Relaxed point defects in NbPO5 (P21/c)

Each is one defect in a periodic cell, named by the atoms that it adds and removes. Nearby atoms may have rearranged, and its site needn't be the most stable one. Unless it was free, the lattice is the bulk crystal's, which may come from another functional.

P in place of one O atom (Nb16O79P17, charge +1), loosely relaxed in r2SCAN:
112
Lattice="6.8089 -10.6523 -0.0156 -6.8089 -10.6523 0.0156 6.0491 0 -11.3037" pbc="T T T"
O 4.15 -17.373 -10.877
O 4.139 -12.083 -10.919
O 11.059 -12.017 -10.932
O 4.174 -6.702 -10.918
P 1.271 -14.723 -10.194
P 8.221 -14.698 -10.198
P 1.321 -9.394 -10.172
P 8.225 -9.408 -10.159
O 8.772 -10.812 -9.955
O 1.874 -10.793 -9.947
O 8.647 -5.48 -9.933
O 1.928 -5.432 -9.844
O 2.184 -13.64 -9.668
O 9.223 -13.645 -9.74
O 2.285 -8.335 -9.666
O 9.166 -8.36 -9.585
O 6.887 -14.426 -9.484
O 6.848 -9.307 -9.488
O 6.711 -3.994 -9.543
O -0.024 -9.289 -9.436
Nb 3.269 -17.21 -9.094
Nb 3.308 -11.988 -9.131
Nb 10.219 -12.025 -9.14
Nb 3.396 -6.721 -9.099
O 4.21 -15.722 -8.592
O 4.363 -10.481 -8.617
O 11.117 -10.339 -8.611
O 4.311 -5.12 -8.547
P 6.415 -17.082 -8.377
O 4.608 -13.187 -8.381
O 4.768 -7.806 -8.384
O 4.775 -2.41 -8.312
O 5.109 -18.138 -8.147
Nb 5.746 -14.594 -7.852
Nb -1.074 -9.496 -7.761
Nb 5.736 -9.387 -7.847
Nb 5.693 -4.049 -7.827
O 9.117 -12.012 -7.475
O 2.287 -17.324 -7.392
O 2.248 -11.93 -7.441
O 2.347 -6.814 -7.376
O -0.122 -11.15 -7.324
O 6.812 -11.042 -7.313
O 6.798 -5.701 -7.344
O 0.404 -13.55 -6.973
O 7.184 -13.495 -6.961
O 7.149 -8.162 -6.981
P 7.767 -12.09 -6.765
P 0.948 -7.112 -6.804
P 7.706 -6.77 -6.755
P 0.906 -12.14 -6.745
O 0.569 -8.59 -6.737
O 5.058 -14.892 -6.027
O -1.965 -9.43 -6.002
O 4.902 -9.415 -6.041
O 4.913 -4.106 -6.014
O 0.949 -6.49 -5.392
O 1.12 -17.172 -5.25
O 1.121 -11.846 -5.265
O 8.026 -11.848 -5.282
P -1.676 -14.526 -4.497
P 5.172 -14.54 -4.523
P -1.719 -9.21 -4.497
P 5.136 -9.206 -4.537
O 5.727 -13.14 -4.364
O -1.104 -13.144 -4.269
O -1.159 -7.822 -4.264
O 5.694 -7.819 -4.276
O -0.788 -10.289 -3.975
O 6.07 -10.29 -4.023
O -0.772 -15.611 -3.939
O 3.759 -14.605 -3.933
O 3.763 -9.335 -3.868
O -0.76 -4.935 -3.85
O 3.746 -3.98 -3.876
O -3.095 -9.328 -3.844
Nb 7.165 -11.915 -3.471
Nb 0.32 -6.61 -3.477
Nb 0.327 -17.242 -3.421
Nb 0.332 -11.908 -3.422
O 1.312 -18.821 -2.95
O 1.348 -13.476 -2.96
O 1.353 -8.164 -3.026
O 1.31 -2.86 -2.975
O 1.718 -5.531 -2.759
O 1.713 -16.151 -2.703
O -5.118 -10.839 -2.648
O 1.666 -10.809 -2.649
Nb 2.706 -14.585 -2.23
Nb -4.147 -9.25 -2.163
Nb 2.693 -9.241 -2.194
Nb 2.662 -3.953 -2.222
O -0.763 -11.991 -1.773
O 6.079 -11.99 -1.821
O -0.704 -6.713 -1.766
O -0.718 -17.296 -1.728
O 3.798 -7.616 -1.654
O -3.072 -12.951 -1.645
O 3.796 -12.965 -1.613
O -3.029 -7.634 -1.624
O 4.172 -15.814 -1.438
O 4.134 -10.485 -1.388
O -2.682 -15.8 -1.341
O -2.702 -10.48 -1.345
P -2.144 -11.873 -1.118
P 4.72 -11.858 -1.131
P -2.087 -6.545 -1.127
P 4.704 -6.526 -1.102
O 1.903 -14.565 -0.389
O -5.004 -9.182 -0.354
O 1.815 -3.933 -0.408
O 1.932 -9.157 -0.349

P in place of one O atom (Nb16O79P17, charge +3), loosely relaxed in r2SCAN:
112
Lattice="6.8089 -10.6523 -0.0156 -6.8089 -10.6523 0.0156 6.0491 0 -11.3037" pbc="T T T"
O 4.112 -17.417 -10.895
O 4.16 -12.065 -10.934
O 10.979 -12.039 -10.926
O 4.198 -6.791 -10.933
P 8.213 -14.75 -10.186
P 1.355 -14.698 -10.177
P 8.109 -9.476 -10.215
P 1.282 -9.35 -10.224
O 1.883 -10.757 -10.025
O 2.014 -5.473 -10.025
O 8.71 -10.825 -9.941
O 2.091 -16.023 -9.773
O 2.212 -13.559 -9.691
O 9.138 -13.673 -9.633
O 9.072 -8.365 -9.621
O 2.223 -8.321 -9.633
O -0.061 -9.375 -9.504
O 6.774 -9.284 -9.516
O 6.797 -4.053 -9.533
O 6.918 -14.711 -9.34
Nb 3.259 -11.854 -9.209
Nb 3.22 -17.448 -9.143
Nb 10.208 -12.072 -9.128
Nb 3.372 -6.707 -9.14
P 6.102 -17.237 -8.778
O 4.366 -10.469 -8.618
O 11.103 -10.391 -8.639
O 4.348 -5.148 -8.588
O 4.924 -16.102 -8.514
O 4.989 -18.386 -8.397
O 4.636 -13.128 -8.357
O 4.696 -7.808 -8.301
O 4.791 -2.449 -8.346
Nb 5.747 -14.366 -7.76
Nb -1.043 -9.642 -7.769
Nb 5.728 -9.329 -7.804
Nb 5.718 -4.081 -7.839
O 2.293 -11.94 -7.46
O 2.137 -6.594 -7.524
O 2.345 -17.336 -7.4
O 9.167 -11.943 -7.418
O 6.85 -5.71 -7.356
O -0.057 -11.21 -7.29
O 6.851 -10.978 -7.312
O 0.467 -13.608 -6.993
O 0.446 -8.404 -6.97
O 7.201 -8.156 -7.005
O 7.225 -13.408 -6.943
P 0.765 -6.909 -6.924
P 0.986 -12.219 -6.727
P 7.817 -11.984 -6.72
P 7.748 -6.763 -6.74
O 5.012 -14.821 -6.01
O -1.925 -9.453 -6.037
O 4.94 -9.428 -6.016
O 4.942 -4.129 -6.037
O 0.742 -6.352 -5.507
O 1.198 -11.925 -5.257
O 1.167 -17.169 -5.247
O 8.023 -11.793 -5.234
P -1.657 -14.539 -4.516
P 5.127 -14.506 -4.481
P -1.697 -9.242 -4.52
P 5.152 -9.202 -4.507
O -1.091 -13.151 -4.308
O 5.704 -13.118 -4.326
O -1.159 -7.848 -4.277
O 5.697 -7.807 -4.276
O -0.754 -10.316 -4.02
O 6.071 -10.277 -3.964
O -0.753 -15.618 -3.948
O 3.714 -14.588 -3.906
O -3.08 -9.381 -3.886
O 3.758 -9.334 -3.884
O 3.761 -3.983 -3.898
O -0.814 -4.922 -3.837
Nb 0.285 -6.593 -3.505
Nb 0.341 -17.245 -3.413
Nb 0.335 -11.945 -3.43
Nb 7.154 -11.912 -3.412
O 1.349 -8.144 -3.095
O 1.332 -18.835 -3.004
O 1.316 -13.509 -2.93
O 1.305 -2.861 -2.935
O 1.715 -5.527 -2.835
O 1.709 -16.169 -2.655
O 1.666 -10.819 -2.67
O -5.122 -10.846 -2.604
Nb 2.665 -9.244 -2.251
Nb 2.677 -3.974 -2.253
Nb 2.684 -14.588 -2.184
Nb -4.125 -9.248 -2.211
O -0.765 -12.001 -1.797
O 6.058 -11.986 -1.78
O -0.696 -6.679 -1.788
O -0.708 -17.344 -1.725
O -3.001 -7.637 -1.682
O 3.776 -7.632 -1.665
O -3.071 -12.97 -1.64
O 3.766 -12.958 -1.629
O -2.657 -15.82 -1.371
O 4.152 -15.818 -1.382
O -2.702 -10.488 -1.361
O 4.104 -10.474 -1.387
P -2.143 -11.88 -1.143
P 4.678 -11.849 -1.132
P -2.084 -6.554 -1.136
P 4.702 -6.552 -1.143
O 1.873 -9.175 -0.384
O -4.996 -9.114 -0.396
O 1.902 -4.035 -0.387
O 1.829 -14.484 -0.34

P in place of one O atom (Nb16O79P17, charge +5), loosely relaxed in r2SCAN:
112
Lattice="6.8089 -10.6523 -0.0156 -6.8089 -10.6523 0.0156 6.0491 0 -11.3037" pbc="T T T"
O 10.969 -12.087 -10.957
O 4.123 -17.429 -10.932
O 4.133 -12.128 -10.885
O 4.225 -7.011 -10.83
P 4.155 -8.644 -10.361
P 1.34 -9.557 -10.265
P 7.984 -4.343 -10.256
P 8.08 -14.627 -10.201
P 8.192 -9.404 -10.212
O 8.723 -10.809 -9.982
O 2.5 -8.437 -10.008
O 8.571 -5.691 -9.963
O 2.017 -10.854 -9.864
O 1.89 -5.412 -9.881
O 2.183 -13.93 -9.621
O 9.042 -13.625 -9.627
O 9.103 -8.38 -9.553
O 6.724 -14.624 -9.53
O 6.801 -9.294 -9.517
O 6.669 -4.082 -9.544
O 0.185 -9.176 -9.395
Nb 3.171 -12.419 -9.207
Nb 10.179 -11.966 -9.176
Nb 3.414 -17.391 -9.131
Nb 3.185 -6.412 -8.952
O 4.527 -8.28 -8.805
O 4.313 -15.714 -8.668
O 11.249 -10.472 -8.681
O 4.786 -18.433 -8.381
O 4.418 -5.257 -8.437
O 4.693 -13.001 -8.347
O 4.692 -2.516 -8.336
Nb 5.657 -14.699 -7.837
Nb -1.077 -9.358 -7.785
Nb 6.059 -9.213 -7.684
Nb 5.821 -3.858 -7.737
O 9.096 -11.901 -7.487
O 2.44 -17.231 -7.361
O 2.376 -11.932 -7.44
O 2.244 -6.744 -7.367
O 6.821 -16.295 -7.332
O 0.083 -10.928 -7.273
O 6.817 -10.912 -7.325
O 6.964 -5.527 -7.245
O 7.095 -13.394 -7.123
O 0.423 -13.374 -7.029
O 7.238 -7.97 -7.023
O 0.267 -8.115 -6.865
P 7.754 -12.08 -6.803
P 1.103 -17.195 -6.671
P 1.021 -11.98 -6.718
P 0.83 -6.74 -6.663
O 4.919 -9.283 -6.123
O 4.888 -14.793 -6.041
O -1.93 -9.446 -6.032
O 4.954 -4.086 -6.009
O 7.938 -11.885 -5.319
O 1.263 -17.155 -5.183
O 1.23 -11.84 -5.23
O 1.161 -6.454 -5.221
P 5.124 -9.192 -4.55
P 5.11 -14.601 -4.523
P -1.647 -14.542 -4.476
P -1.673 -9.215 -4.525
O -1.073 -13.16 -4.259
O 5.646 -13.197 -4.305
O -1.11 -7.831 -4.296
O 5.733 -7.832 -4.295
O 6.012 -10.34 -4.123
O -0.738 -15.637 -3.951
O -0.752 -10.306 -4.001
O -0.761 -5.005 -3.97
O 3.742 -14.755 -3.858
O -3.051 -9.338 -3.867
O 3.732 -9.317 -3.943
O 3.767 -4.003 -3.871
Nb 7.082 -12.009 -3.502
Nb 0.346 -17.251 -3.363
Nb 0.328 -11.903 -3.409
Nb 0.338 -6.632 -3.408
O 1.335 -13.523 -2.967
O 1.307 -8.219 -2.993
O 1.288 -2.901 -3.009
O 1.304 -18.871 -2.943
O -5.109 -10.928 -2.767
O 1.697 -5.562 -2.658
O 1.716 -16.212 -2.6
O 1.681 -10.856 -2.629
Nb -4.189 -9.384 -2.275
Nb 2.66 -14.582 -2.219
Nb 2.7 -9.264 -2.234
Nb 2.669 -3.963 -2.239
O -0.762 -12.021 -1.754
O 6.078 -11.976 -1.815
O -0.731 -17.316 -1.739
O 3.801 -12.994 -1.685
O 3.779 -7.624 -1.724
O -0.763 -6.732 -1.73
O -3.088 -12.983 -1.6
O -3.071 -7.736 -1.535
O -2.685 -15.804 -1.356
O 4.116 -10.503 -1.407
O -2.702 -10.514 -1.328
P 4.694 -11.882 -1.164
P 4.675 -6.542 -1.153
O -2.702 -5.236 -1.15
P -2.142 -11.902 -1.11
P -2.152 -6.618 -1.145
O 1.843 -14.509 -0.382
O -5.058 -9.462 -0.415
O 1.911 -9.132 -0.381
O 1.787 -3.997 -0.408

P in place of one O atom (Nb16O79P17, charge -1), loosely relaxed in r2SCAN:
112
Lattice="6.8089 -10.6523 -0.0156 -6.8089 -10.6523 0.0156 6.0491 0 -11.3037" pbc="T T T"
O 4.313 -6.683 -10.985
O 4.162 -17.436 -10.88
O 4.147 -12.074 -10.907
O 10.966 -12.133 -10.941
P 8.207 -14.747 -10.255
P 1.413 -9.48 -10.238
O 2.079 -5.442 -10.196
P 1.333 -14.771 -10.1
P 8.145 -9.435 -10.145
O 2.507 -8.467 -9.953
O 1.874 -10.889 -9.912
O 8.712 -10.823 -9.909
O 8.699 -5.516 -9.912
O 9.062 -13.662 -9.623
O 9.07 -8.363 -9.587
O 6.855 -14.803 -9.525
O 2.268 -13.718 -9.525
O 6.766 -9.317 -9.485
O 0.126 -9.182 -9.45
O 6.755 -4.018 -9.472
Nb 3.399 -6.747 -9.256
Nb 3.365 -17.378 -9.057
Nb 3.375 -12.067 -9.073
Nb 10.189 -12.03 -9.113
O 11.226 -10.469 -8.698
O 4.344 -15.792 -8.611
O 4.321 -10.47 -8.568
O 4.304 -5.181 -8.531
O 4.79 -13.142 -8.424
O 4.732 -18.469 -8.313
O 4.694 -7.806 -8.316
O 4.702 -2.493 -8.308
O 1.958 -6.794 -7.984
Nb 5.747 -14.733 -7.868
Nb -1.044 -9.378 -7.841
Nb 5.676 -9.367 -7.822
Nb 5.657 -4.081 -7.807
O 2.289 -17.298 -7.381
O 2.322 -12.017 -7.378
O 9.118 -11.939 -7.431
O 0.03 -11.034 -7.359
O 6.786 -11.028 -7.325
O 6.787 -5.7 -7.28
O 6.689 -16.388 -7.196
O 7.202 -13.493 -7.08
O 0.341 -13.497 -6.984
O 7.158 -8.161 -6.986
O 0.296 -8.179 -6.873
P 0.922 -12.118 -6.76
P 7.729 -12.094 -6.799
P 0.943 -6.792 -6.821
P 7.717 -6.773 -6.741
O 4.874 -14.648 -6.084
O -1.893 -9.504 -6.029
O 4.905 -9.432 -5.997
O 4.886 -4.092 -5.978
O 1.107 -11.852 -5.264
O 7.934 -11.903 -5.295
O 1.14 -17.194 -5.229
P 2.144 -6.305 -5.222
P 5.134 -14.517 -4.578
P -1.613 -9.181 -4.553
P -1.704 -14.53 -4.459
P 5.115 -9.205 -4.492
O -0.963 -7.809 -4.444
O 5.693 -13.141 -4.268
O 5.696 -7.823 -4.255
O -1.156 -13.139 -4.215
O -0.743 -4.966 -4.106
O 6.039 -10.29 -3.959
O -0.764 -15.607 -3.935
O 3.757 -14.667 -3.916
O -0.739 -10.265 -3.946
O 3.73 -9.303 -3.856
O -2.973 -9.174 -3.846
O 3.732 -4.035 -3.812
Nb 0.432 -6.559 -3.597
Nb 7.166 -11.926 -3.456
Nb 0.332 -17.243 -3.406
Nb 0.347 -11.918 -3.421
O 1.329 -13.516 -3.014
O 1.324 -18.825 -2.948
O 1.315 -8.205 -2.903
O 1.318 -2.85 -2.931
O -5.042 -10.828 -2.782
O 1.691 -16.158 -2.653
O 1.708 -10.872 -2.649
O 1.656 -5.522 -2.498
Nb 2.705 -14.569 -2.229
Nb -4.105 -9.245 -2.198
Nb 2.648 -9.241 -2.168
Nb 2.65 -3.957 -2.131
O -0.793 -6.706 -1.906
O 6.124 -11.962 -1.759
O -0.734 -17.31 -1.731
O 3.828 -12.94 -1.733
O -0.72 -11.983 -1.74
O -3.035 -12.938 -1.644
O 3.768 -7.606 -1.642
O -3.108 -7.605 -1.546
O 4.126 -15.794 -1.411
O -2.656 -10.471 -1.37
O -2.663 -15.795 -1.288
O 4.159 -10.476 -1.343
P -2.083 -6.528 -1.179
P -2.113 -11.866 -1.108
P 4.723 -11.858 -1.137
P 4.693 -6.541 -1.089
O 1.862 -14.401 -0.416
O -5.013 -9.366 -0.419
O 1.866 -9.206 -0.33
O 1.883 -3.831 -0.298

P in place of one O atom (Nb16O79P17, charge +2, atomic moments summing to 0.6 μB), loosely relaxed in r2SCAN:
112
Lattice="6.8089 -10.6523 -0.0156 -6.8089 -10.6523 0.0156 6.0491 0 -11.3037" pbc="T T T"
O 4.165 -17.373 -10.89
O 4.115 -12.061 -10.919
O 11.029 -12.07 -10.939
O 4.127 -6.666 -10.919
P 1.294 -14.682 -10.189
P 8.16 -14.739 -10.171
P 8.249 -9.391 -10.163
P 1.283 -9.343 -10.2
O 1.827 -10.757 -9.965
O 8.809 -10.788 -9.949
O 8.667 -5.457 -9.942
O 9.149 -13.674 -9.694
O 2.269 -8.309 -9.698
O 1.819 -5.469 -9.729
O 2.231 -13.63 -9.64
O 9.189 -8.329 -9.591
O 6.785 -14.446 -9.532
O 6.875 -9.297 -9.488
O 6.737 -3.962 -9.535
O -0.039 -9.225 -9.428
Nb 10.194 -12.068 -9.152
Nb 3.256 -11.883 -9.161
Nb 3.265 -17.176 -9.139
Nb 3.41 -6.719 -9.099
O 4.246 -15.674 -8.657
O 4.333 -10.416 -8.651
O 11.142 -10.369 -8.621
O 4.297 -5.11 -8.557
O 4.801 -7.787 -8.419
O 4.614 -13.02 -8.285
O 4.771 -2.421 -8.322
O 5.177 -18.113 -8.089
P 6.384 -17.045 -8.014
Nb 5.653 -14.46 -7.894
Nb 5.758 -9.368 -7.85
Nb 5.695 -4.053 -7.829
Nb -1.058 -9.586 -7.745
O 9.114 -11.992 -7.478
O 2.219 -11.893 -7.457
O 2.306 -17.293 -7.423
O 6.801 -5.706 -7.375
O -0.164 -11.22 -7.321
O 6.798 -11.038 -7.332
O 2.409 -6.927 -7.341
O 0.431 -13.587 -6.958
O 7.177 -13.486 -7.008
O 7.179 -8.157 -7.006
P 7.759 -12.082 -6.78
P 7.724 -6.757 -6.777
P 0.911 -12.174 -6.73
O 0.671 -8.738 -6.714
P 1.075 -7.28 -6.692
O 5.018 -14.859 -6.064
O 4.913 -9.399 -6.058
O -1.941 -9.404 -6.011
O 4.918 -4.098 -6.023
O 1.132 -17.16 -5.275
O 1.123 -11.857 -5.262
O 8.002 -11.854 -5.295
O 1.062 -6.626 -5.318
P 5.165 -14.559 -4.55
P -1.675 -14.522 -4.502
P -1.709 -9.204 -4.491
P 5.135 -9.205 -4.547
O 5.735 -13.167 -4.365
O -1.113 -13.139 -4.263
O -1.155 -7.817 -4.254
O 5.696 -7.82 -4.286
O -0.767 -15.609 -3.955
O -0.785 -10.292 -3.984
O 6.056 -10.299 -4.031
O 3.761 -14.624 -3.938
O -3.094 -9.331 -3.86
O 3.757 -9.331 -3.887
O -0.756 -4.979 -3.928
O 3.745 -3.992 -3.884
Nb 7.149 -11.926 -3.48
Nb 0.326 -17.239 -3.446
Nb 0.334 -11.914 -3.411
Nb 0.326 -6.624 -3.415
O 1.308 -18.826 -2.987
O 1.339 -8.181 -2.971
O 1.319 -2.859 -2.983
O 1.328 -13.488 -2.944
O 1.716 -16.165 -2.718
O -5.132 -10.844 -2.656
O 1.68 -10.82 -2.653
O 1.704 -5.525 -2.717
Nb 2.702 -14.599 -2.237
Nb -4.167 -9.254 -2.193
Nb 2.711 -9.255 -2.198
Nb 2.674 -3.939 -2.228
O -0.759 -11.964 -1.761
O 6.068 -12.016 -1.825
O -0.703 -17.289 -1.741
O -3.055 -12.946 -1.662
O 3.82 -7.626 -1.668
O -0.713 -6.726 -1.737
O 3.77 -12.968 -1.632
O -3.046 -7.635 -1.627
O 4.182 -15.811 -1.474
O 4.143 -10.496 -1.384
O -2.681 -15.805 -1.348
O -2.72 -10.47 -1.349
P -2.148 -11.856 -1.126
P 4.708 -11.88 -1.14
P -2.112 -6.545 -1.135
P 4.718 -6.528 -1.124
O 1.924 -14.64 -0.374
O -5.049 -9.156 -0.377
O 1.845 -3.885 -0.397
O 1.958 -9.148 -0.348

P in place of one O atom (Nb16O79P17, charge +4, atomic moments summing to 0.6 μB), loosely relaxed in r2SCAN:
112
Lattice="6.8089 -10.6523 -0.0156 -6.8089 -10.6523 0.0156 6.0491 0 -11.3037" pbc="T T T"
O 4.214 -6.787 -10.951
O 4.13 -17.395 -10.886
O 10.961 -12.064 -10.934
O 4.153 -12.047 -10.939
P 8.191 -14.788 -10.179
P 1.332 -14.674 -10.199
P 8.081 -9.503 -10.235
P 1.284 -9.325 -10.222
O 1.852 -10.746 -10.013
O 1.97 -5.519 -9.997
O 8.71 -10.832 -9.94
O 2.05 -16.029 -9.808
O 2.221 -13.565 -9.701
O 9.04 -8.364 -9.657
O 9.12 -13.71 -9.614
O 2.248 -8.317 -9.633
O -0.053 -9.295 -9.479
O 6.755 -9.308 -9.526
O 6.784 -4.029 -9.541
O 6.893 -14.736 -9.334
Nb 3.149 -17.446 -9.189
Nb 3.246 -11.834 -9.223
Nb 3.421 -6.713 -9.182
Nb 10.19 -12.119 -9.147
O 11.126 -10.417 -8.663
O 4.346 -10.45 -8.617
O 4.341 -5.133 -8.614
P 6.006 -17.234 -8.536
O 4.966 -18.405 -8.354
O 4.912 -16.102 -8.447
O 4.656 -13.086 -8.369
O 4.717 -7.793 -8.308
O 4.784 -2.45 -8.346
Nb -1.047 -9.704 -7.775
Nb 5.726 -9.336 -7.8
Nb 5.719 -4.086 -7.836
Nb 5.776 -14.298 -7.741
O 2.3 -11.961 -7.464
O 2.203 -6.617 -7.493
O 2.336 -17.333 -7.424
O 9.188 -11.918 -7.416
O 6.843 -5.716 -7.375
O -0.051 -11.244 -7.301
O 6.867 -10.958 -7.305
O 0.475 -13.633 -6.991
O 7.2 -8.157 -7.015
O 7.252 -13.376 -6.942
O 0.532 -8.472 -6.912
P 0.935 -7.034 -6.823
P 1.003 -12.249 -6.724
P 7.847 -11.945 -6.707
P 7.742 -6.764 -6.747
O -1.914 -9.444 -6.054
O 5.015 -14.798 -6.021
O 4.936 -9.427 -6.019
O 4.943 -4.134 -6.043
O 0.753 -6.336 -5.516
O 1.164 -17.161 -5.258
O 1.206 -11.938 -5.259
O 8.043 -11.768 -5.224
P -1.653 -14.536 -4.522
P 5.125 -14.503 -4.483
P -1.691 -9.231 -4.529
P 5.155 -9.199 -4.508
O -1.088 -13.148 -4.321
O 5.709 -13.118 -4.326
O -1.146 -7.839 -4.293
O 5.7 -7.804 -4.285
O -0.752 -15.616 -3.951
O -0.748 -10.312 -4.041
O 6.071 -10.276 -3.969
O 3.713 -14.588 -3.908
O -3.073 -9.37 -3.895
O 3.762 -9.325 -3.883
O -0.815 -4.93 -3.858
O 3.765 -3.977 -3.904
Nb 0.282 -6.59 -3.465
Nb 0.339 -17.243 -3.42
Nb 0.328 -11.938 -3.435
Nb 7.148 -11.91 -3.407
O 1.354 -8.14 -3.103
O 1.331 -18.833 -3.016
O 1.31 -2.856 -2.951
O 1.301 -13.51 -2.922
O 1.715 -5.522 -2.836
O 1.708 -16.172 -2.653
O 1.672 -10.819 -2.689
O -5.129 -10.842 -2.592
Nb 2.669 -9.251 -2.256
Nb 2.684 -3.957 -2.264
Nb 2.671 -14.585 -2.192
Nb -4.13 -9.246 -2.22
O -0.77 -11.986 -1.804
O 6.049 -11.993 -1.782
O -0.694 -6.675 -1.781
O -0.71 -17.342 -1.73
O -3.005 -7.626 -1.692
O -3.071 -12.962 -1.643
O 3.747 -12.954 -1.639
O 3.772 -7.637 -1.637
O -2.666 -15.82 -1.37
O 4.157 -15.806 -1.38
O -2.708 -10.476 -1.365
O 4.102 -10.474 -1.383
P -2.095 -6.543 -1.153
P -2.146 -11.866 -1.149
P 4.666 -11.855 -1.14
P 4.703 -6.548 -1.144
O 1.846 -9.205 -0.401
O -4.997 -9.093 -0.392
O 1.883 -4.012 -0.405
O 1.825 -14.512 -0.332
